Relaxed structures: R-3m Bi3Se4(0001) on P4bm Ba2TiSi2O8(100)

8 cells of Bi3Se4(0001) on 3 of Ba2TiSi2O8(100), with [1-210] along [010]; the film is strained by +3.2% and −1.4% in the plane and −1.3% along its normal. The learned potential PET-MAD placed the film on the substrate, for up to three pairs of terminations. DFT then relaxed up to 6 Å on each side of the interface, with the rest of the substrate held and the rest of the film rigid, and the same atoms of each slab alone.

The interface (30 Ba, 24 Bi, 120 O, 32 Se, 30 Si and 15 Ti atoms), relaxed in r2SCAN+rVV10:
251
Lattice="0 8.5344 0 -15.4692 0 0 0 0 48" pbc="T T F"
O -12.484 4.751 7.177
O -7.327 4.751 7.177
O -2.171 4.751 7.177
Ba -10.455 3.492 7.916
Ba -5.299 3.492 7.916
Ba -0.143 3.492 7.916
Si -13.02 5.61 8.403
Si -7.864 5.61 8.403
Si -2.708 5.61 8.403
O -14.606 5.601 8.602
O -9.45 5.601 8.602
O -4.294 5.601 8.602
O -12.449 7.144 8.684
O -7.293 7.144 8.684
O -2.136 7.144 8.684
O -12.38 4.696 9.747
O -7.223 4.696 9.747
O -2.067 4.696 9.747
Ti -12.88 0.077 9.759
Ti -7.723 0.077 9.759
Ti -2.567 0.077 9.759
O -12.312 1.969 9.757
O -7.156 1.969 9.757
O -1.999 1.969 9.757
O -14.534 0.11 10.041
O -9.377 0.11 10.041
O -4.221 0.11 10.041
O -14.531 3.299 10.521
Si -12.935 3.327 10.52
O -9.375 3.299 10.521
Si -7.778 3.327 10.52
O -4.218 3.299 10.521
Si -2.622 3.327 10.52
Ba -15.454 5.88 11.008
Ba -10.298 5.88 11.008
Ba -5.141 5.88 11.008
O -12.184 7.959 11.374
O -7.028 7.959 11.374
O -1.871 7.959 11.374
O -12.293 3.444 12.023
O -7.137 3.444 12.023
O -1.98 3.444 12.023
Ba -15.458 1.587 12.324
Ba -10.302 1.587 12.324
Ba -5.146 1.587 12.324
Si -12.848 7.442 12.782
Si -7.692 7.442 12.782
Si -2.535 7.442 12.782
O -14.426 7.458 12.835
O -9.27 7.458 12.835
O -4.113 7.458 12.835
O -12.143 6.033 13.167
O -6.987 6.033 13.167
O -1.83 6.033 13.167
O -12.218 0 13.827
O -7.062 0 13.827
O -1.905 0 13.827
O -14.406 4.267 13.827
Ti -12.705 4.267 13.827
O -9.25 4.267 13.827
Ti -7.548 4.267 13.827
O -4.093 4.267 13.827
Ti -2.392 4.267 13.827
O -12.143 2.501 14.486
O -6.987 2.501 14.486
O -1.83 2.501 14.486
O -14.417 1.073 14.9
Si -12.825 1.093 14.92
O -9.261 1.073 14.9
Si -7.669 1.093 14.92
O -4.104 1.073 14.9
Si -2.512 1.093 14.92
Ba -10.325 7.056 15.305
Ba -5.169 7.056 15.305
Ba -0.012 7.056 15.305
O -12.143 4.926 15.593
O -6.987 4.926 15.593
O -1.83 4.926 15.593
O -12.143 0.659 16.328
O -6.987 0.659 16.328
O -1.83 0.659 16.328
Ba -10.325 2.789 16.616
Ba -5.169 2.789 16.616
Ba -0.012 2.789 16.616
O -14.417 5.341 17.02
O -9.261 5.341 17.02
O -4.104 5.341 17.02
Si -12.825 5.36 17.001
Si -7.669 5.36 17.001
Si -2.512 5.36 17.001
O -12.143 6.768 17.435
O -6.987 6.768 17.435
O -1.83 6.768 17.435
O -14.406 0 18.094
Ti -12.705 0 18.094
O -9.25 0 18.094
Ti -7.548 0 18.094
O -4.093 0 18.094
Ti -2.392 0 18.094
O -12.218 4.267 18.094
O -7.062 4.267 18.094
O -1.905 4.267 18.094
O -12.143 1.766 18.753
O -6.987 1.766 18.753
O -1.83 1.766 18.753
O -14.417 3.194 19.167
Si -12.825 3.174 19.187
O -9.261 3.194 19.167
Si -7.669 3.174 19.187
O -4.104 3.194 19.167
Si -2.512 3.174 19.187
Ba -10.325 5.745 19.572
Ba -5.169 5.745 19.572
Ba -0.012 5.745 19.572
O -12.143 7.875 19.86
O -6.987 7.875 19.86
O -1.83 7.875 19.86
O -12.143 3.608 20.595
O -6.987 3.608 20.595
O -1.83 3.608 20.595
Ba -10.325 1.478 20.883
Ba -5.169 1.478 20.883
Ba -0.012 1.478 20.883
Si -12.825 7.441 21.268
Si -7.669 7.441 21.268
Si -2.512 7.441 21.268
O -14.417 7.461 21.288
O -9.261 7.461 21.288
O -4.104 7.461 21.288
O -12.143 6.033 21.702
O -6.987 6.033 21.702
O -1.83 6.033 21.702
O -12.218 0 22.361
O -7.062 0 22.361
O -1.905 0 22.361
O -14.406 4.267 22.361
Ti -12.705 4.267 22.361
O -9.25 4.267 22.361
Ti -7.548 4.267 22.361
O -4.093 4.267 22.361
Ti -2.392 4.267 22.361
O -12.143 2.501 23.02
O -6.987 2.501 23.02
O -1.83 2.501 23.02
O -14.438 1.09 23.36
Si -12.857 1.095 23.398
O -9.265 1.068 23.356
Si -7.684 1.093 23.413
O -4.13 1.095 23.377
Si -2.551 1.097 23.396
Ba 0.001 6.945 23.84
Ba -10.287 6.986 23.843
Ba -5.148 6.928 23.851
O -7.132 5.147 24.119
O -12.235 5.04 24.173
O -1.952 4.999 24.221
O -1.889 0.542 24.794
O -12.189 0.557 24.792
O -7.028 0.56 24.823
Ba -10.302 2.717 25.11
Ba -0.025 2.639 25.221
Ba -5.132 2.536 25.402
O -14.482 5.232 25.633
Si -7.771 5.232 25.614
O -9.366 5.282 25.622
Si -12.885 5.22 25.659
O -4.208 5.164 25.697
Si -2.617 5.177 25.706
O -14.552 8.393 26.112
O -4.238 8.415 26.149
O -9.357 8.43 26.156
O -7.259 3.814 26.312
O -12.287 6.586 26.397
O -7.149 6.569 26.409
O -1.993 6.563 26.399
Ti -12.889 8.436 26.393
Ti -2.573 8.419 26.403
O -12.284 3.939 26.541
Ti -7.714 8.471 26.459
O -1.988 3.935 26.642
O -12.445 1.397 27.386
O -2.094 1.375 27.384
O -7.268 1.47 27.469
O -9.513 2.937 27.482
O -14.531 3.105 27.587
Si -12.964 2.91 27.711
Si -7.932 2.981 27.678
Si -2.572 2.87 27.861
O -4.14 3.066 27.88
Ba -10.246 5.209 28.241
Ba -0.078 5.35 28.164
Ba -5.399 5.258 28.349
O -7.509 4.003 28.827
O -1.66 3.327 29.12
O -12.274 3.48 29.06
Se -14.781 0.95 30.041
Se -10.289 0.338 30.899
Se -3.071 0.293 30.866
Bi -12.705 2.729 31.045
Se -6.652 2.451 31.143
Se -3.22 5.031 31.072
Bi -1.369 2.676 31.16
Se -14.611 4.623 31.244
Se -6.8 6.809 31.182
Se -10.457 4.629 31.401
Bi -14.207 7.521 31.876
Bi -5.395 0.425 32.52
Bi -9.123 2.404 32.452
Bi -5.487 4.735 32.618
Bi -9.416 6.922 32.624
Bi -1.703 7.025 32.577
Se -7.976 0.399 34.476
Se -0.353 0.464 34.49
Se -11.883 2.539 34.533
Se -4.21 2.538 34.483
Se -8.061 4.629 34.499
Se -11.799 6.835 34.498
Se -0.433 4.775 34.591
Se -4.305 6.786 34.555
Bi -10.601 0.434 36.082
Bi -2.866 0.434 36.082
Bi -14.468 2.567 36.082
Bi -6.734 2.567 36.082
Bi -10.601 4.701 36.082
Bi -2.866 4.701 36.082
Bi -14.468 6.835 36.082
Bi -6.734 6.835 36.082
Se -13.142 0.433 37.689
Se -5.407 0.433 37.689
Se -9.274 2.566 37.689
Se -1.54 2.566 37.689
Se -13.142 4.7 37.689
Se -5.407 4.7 37.689
Se -9.274 6.833 37.689
Se -1.54 6.833 37.689
Bi -7.915 0.43 39.653
Bi -0.181 0.43 39.653
Bi -11.783 2.564 39.653
Bi -4.048 2.564 39.653
Bi -7.915 4.697 39.653
Bi -0.181 4.697 39.653
Bi -11.783 6.831 39.653
Bi -4.048 6.831 39.653
Se -10.486 0.428 41.019
Se -2.752 0.428 41.019
Se -14.354 2.562 41.019
Se -6.619 2.562 41.019
Se -10.486 4.696 41.019
Se -2.752 4.696 41.019
Se -14.354 6.829 41.019
Se -6.619 6.829 41.019

The strained slab of R-3m Bi3Se4(0001) alone (24 Bi and 32 Se atoms), relaxed in r2SCAN+rVV10:
56
Lattice="0 8.5344 0 -15.4692 0 0 0 0 23.04" pbc="T T F"
Se -10.5 0.121 6.627
Se -2.766 0.121 6.626
Se -14.368 2.254 6.626
Se -6.634 2.255 6.626
Se -10.5 4.389 6.626
Se -2.765 4.388 6.626
Se -14.368 6.522 6.627
Se -6.633 6.522 6.626
Bi -13.041 0.121 7.973
Bi -5.306 0.122 7.972
Bi -9.173 2.255 7.972
Bi -1.439 2.255 7.972
Bi -13.04 4.388 7.972
Bi -5.306 4.389 7.972
Bi -9.173 6.522 7.973
Bi -1.439 6.522 7.972
Se -7.847 0.12 9.922
Se -0.112 0.119 9.922
Se -11.715 2.253 9.922
Se -3.98 2.254 9.922
Se -7.847 4.387 9.923
Se -0.113 4.387 9.922
Se -11.715 6.52 9.922
Se -3.98 6.521 9.922
Bi -10.376 0.119 11.518
Bi -2.642 0.119 11.518
Bi -14.244 2.253 11.518
Bi -6.509 2.253 11.518
Bi -10.376 4.387 11.518
Bi -2.642 4.387 11.518
Bi -14.244 6.52 11.518
Bi -6.509 6.52 11.518
Se -12.917 0.118 13.125
Se -5.182 0.118 13.125
Se -9.05 2.252 13.125
Se -1.315 2.252 13.125
Se -12.917 4.385 13.125
Se -5.182 4.385 13.125
Se -9.05 6.519 13.125
Se -1.315 6.519 13.125
Bi -15.426 0.116 15.089
Bi -7.691 0.116 15.089
Bi -11.558 2.249 15.089
Bi -3.824 2.249 15.089
Bi -15.426 4.383 15.089
Bi -7.691 4.383 15.089
Bi -11.558 6.516 15.089
Bi -3.824 6.516 15.089
Se -10.262 0.114 16.455
Se -2.527 0.114 16.455
Se -14.129 2.248 16.455
Se -6.395 2.248 16.455
Se -10.262 4.381 16.455
Se -2.527 4.381 16.455
Se -14.129 6.515 16.455
Se -6.395 6.515 16.455
